Relaxed structures from a DFT study of these cases:
- an O vacancy with added 2 H near the interface of amorphous HfO2 on amorphous In2O3
- an O vacancy near the interface of amorphous HfO2 on amorphous In2O3

They can include metastable forms and reference structures, such as a clean host or a free molecule. Learned potentials proposed many of the starting structures, and made any amorphous part.

A periodic cell (H2Hf40In52O157, charge +2), relaxed in HSE06:
251
Lattice="11 0 0 0 11 0 0 0 26.2338" pbc="T T T"
O 10.874 9.512 0.028
Hf 7.711 8.144 0.238
Hf 5.588 5.503 0.349
O 9.516 7.186 0.31
O 5.789 9.469 0.306
O 10.982 4.569 0.435
In 1.801 5.685 0.545
O 3.888 6.455 0.524
In 9.821 0.242 0.645
O 1.043 0.858 0.586
O 7.721 0.881 0.759
O 2.701 3.686 1.008
O 2.742 9.698 1.119
In 5.71 0.358 1.405
In 0.753 2.909 1.426
In 4.237 8.304 1.374
O 3.765 1.293 1.612
O 6.529 7.136 1.638
O 8.648 9.36 1.688
O 9.902 1.982 1.916
In 10.725 8.312 1.888
In 7.927 2.838 2.034
O 5.557 4.624 2.131
O 1.495 7.2 2.077
In 2.102 0.165 2.45
O 6.093 2.037 2.642
In 4.185 3.082 2.696
O 0.976 4.732 2.947
O 0.215 10.141 3.065
O 8.216 4.653 3.18
O 5.637 10.208 3.248
O 1.34 1.948 3.312
In 7.477 9.216 3.336
O 4.234 7.53 3.365
In 6.447 5.97 3.452
In 10.143 5.341 3.628
O 10.017 7.436 3.739
In 2.356 6.424 3.779
In 10.284 1.454 3.942
O 8.247 1.947 4.075
O 3.474 4.508 4.181
In 6.332 0.946 4.549
O 7.14 7.599 4.478
O 2.677 10.536 4.498
O 4.35 2.01 4.645
In 1.559 3.597 4.675
O 10.401 3.423 4.842
In 4.229 9.033 4.841
In 0.793 9.555 4.999
O 7.872 10.411 4.974
In 8.203 3.659 5.321
O 2.231 8.018 5.282
O 6.352 5.046 5.416
O 1.28 5.57 5.606
In 8.908 7.513 5.613
O 10.715 0.438 5.687
O 9.204 5.496 5.707
In 4.774 3.713 5.803
In 3.217 0.855 6.086
O 5.104 10.676 6.142
O 6.699 2.424 6.18
O 1.851 2.505 6.418
O 10.34 8.864 6.438
O 4.623 7.891 6.633
In 8.999 10.564 6.646
In 10.745 4.902 6.99
In 2.601 6.716 6.989
O 4.151 5.178 7.246
In 5.999 6.306 7.176
O 7.586 7.83 7.206
In 0.341 1.545 7.505
O 4.227 2.301 7.462
O 9.778 3.071 7.573
O 1.886 10.826 7.581
In 6.045 1.352 7.807
In 5.775 9.285 7.824
O 7.428 10.745 8.069
O 1.543 4.972 8.174
O 10.16 0.027 8.402
O 10.078 6.376 8.373
In 0.272 9.16 8.44
In 3.007 3.613 8.507
O 7.293 5.097 8.624
O 1.669 7.694 8.58
O 4.741 10.883 8.919
In 8.259 7.1 9.1
O 5.947 7.62 9.115
O 1.561 2.095 9.315
In 2.74 0.298 9.439
In 8.775 3.461 9.382
O 6.63 2.301 9.591
In 0.699 6.019 9.727
O 9.578 8.836 9.74
In 8.612 10.74 10.014
O 4.076 4.094 10.181
O 10.441 4.339 10.237
In 6.062 4.391 10.168
O 1.415 9.944 10.523
O 9.3 1.715 10.648
In 5.565 0.731 10.734
O 6.671 9.957 10.824
In 0.542 2.836 11.016
H 0.864 10.552 11.031
O 3.591 0.976 11.236
O 7.939 7.22 11.194
In 5.679 7.908 11.165
O 7.864 4.157 11.315
O 3.564 7.354 11.293
O 0.439 7.093 11.447
O 1.723 4.697 11.515
O 5.764 5.809 11.718
In 9.667 8.229 11.83
In 3.694 5.335 11.954
In 1.978 8.405 12.037
O 8.9 10.22 12.21
In 8.111 2.401 12.344
O 6.486 1.165 12.498
O 1.081 1.839 12.74
In 7.69 5.765 12.747
In 3.186 2.086 12.947
H 10.197 3.889 12.939
In 0.243 5.376 12.902
O 4.42 3.669 13.136
O 5.807 8.596 13.176
O 0.189 9.049 13.221
In 6.982 10.258 13.175
O 9.535 6.725 13.403
O 3.121 9.05 13.6
In 10.098 10.748 13.83
O 9.347 1.714 13.888
O 7.211 3.486 14.061
O 4.08 6.052 14.212
O 1.497 4.043 14.32
O 1.006 6.539 14.469
O 3.686 0.942 14.574
O 6.85 5.977 14.611
Hf 0.218 2.612 14.675
Hf 5.415 4.346 14.807
Hf 4.521 8.072 14.783
O 8.983 9.268 14.923
In 2.239 10.399 14.858
Hf 10.534 7.808 15.032
O 7.017 0.341 15.103
O 0.544 0.533 15.086
Hf 2.468 5.499 15.521
Hf 7.967 2.287 15.554
O 9.721 3.67 15.6
O 1.085 8.842 15.773
O 3.62 3.874 15.931
O 6.172 8.377 15.857
O 3.858 9.755 16.099
Hf 4.942 0.648 16.201
O 5.933 2.625 16.197
O 9.362 6.524 16.261
O 3.303 7.223 16.317
O 9.223 0.97 16.477
Hf 7.231 6.865 16.454
O 0.95 2.409 16.585
Hf 8.191 10.193 16.634
O 5.741 5.395 16.697
Hf 9.436 4.724 17.284
O 1.719 5.072 17.345
O 10.184 9.831 17.306
O 8.042 3.265 17.42
Hf 2.288 8.573 17.407
O 6.249 10.698 17.429
Hf 0.097 0.727 17.505
O 3.711 1.228 17.616
Hf 2.587 3.136 17.659
O 8.01 8.414 17.727
O 1.68 10.485 17.847
Hf 6.262 4.033 18.002
O 0.672 7.513 18.131
O 7.703 5.641 18.23
O 4.42 3.489 18.554
O 10.625 4.451 18.791
Hf 10.023 8.616 18.918
O 8.332 10.547 18.86
O 1.515 1.693 18.973
O 10.09 1.573 19.079
O 3.225 9.07 19.203
Hf 6.526 9.727 19.153
Hf 2.955 0.187 19.398
Hf 1.212 5.84 19.366
O 5.874 7.857 19.364
O 2.145 3.919 19.626
O 3.134 6.312 19.556
O 4.985 10.802 19.912
O 9.025 7.228 19.959
O 6.157 4.493 20.072
Hf 0.252 2.946 20.158
Hf 7.155 6.423 20.239
O 10.477 9.955 20.309
Hf 8.92 0.636 20.474
Hf 4.111 3.692 20.531
Hf 4.027 7.685 20.517
O 0.455 7.49 20.602
O 7.206 1.837 20.66
O 3.676 1.736 20.81
O 7.152 10.249 21.107
O 0.302 4.939 21.17
O 1.944 10.761 21.213
O 8.438 5.151 21.318
O 9.604 2.495 21.375
O 5.48 6.679 21.502
Hf 5.639 0.808 21.584
Hf 0.853 9.122 21.768
Hf 7.447 3.526 21.882
Hf 9.897 6.553 21.863
O 1.109 2.492 22.003
O 3.205 4.732 21.981
O 2.77 8.087 22.032
O 7.797 7.591 22.054
O 5.375 2.89 22.169
O 9.3 0.139 22.42
O 10.009 8.533 22.666
Hf 2.486 1.092 22.826
O 4.257 10.947 22.75
Hf 8.04 9.567 22.913
Hf 1.329 4.464 23.011
O 6.448 4.82 23.216
O 0.697 6.492 23.154
Hf 10.237 1.79 23.311
Hf 6.433 6.842 23.395
O 6.772 0.354 23.549
O 8.221 2.807 23.555
Hf 4.431 4.414 23.633
O 6.148 8.868 23.663
O 0.826 0.598 23.817
O 3.006 2.837 23.829
O 1.147 9.044 23.844
O 9.293 6.266 23.944
O 10.782 3.657 24.011
O 4.523 6.461 23.951
Hf 2.597 7.326 24.01
O 2.491 5.236 24.51
Hf 5.011 10.323 24.563
Hf 10.461 7.885 24.712
O 8.573 9.013 24.823
O 3.14 0.466 24.884
O 3.496 8.941 24.931
O 9.366 1.138 25.049
Hf 7.436 1.771 25.122
In 9.426 4.706 25.325
O 6.874 6.582 25.413
O 4.984 3.903 25.524
O 5.484 1.138 25.617
O 1.252 7.343 25.607
Hf 1.764 10.138 25.554
In 3.556 2.268 25.891
O 7.856 3.608 26.222
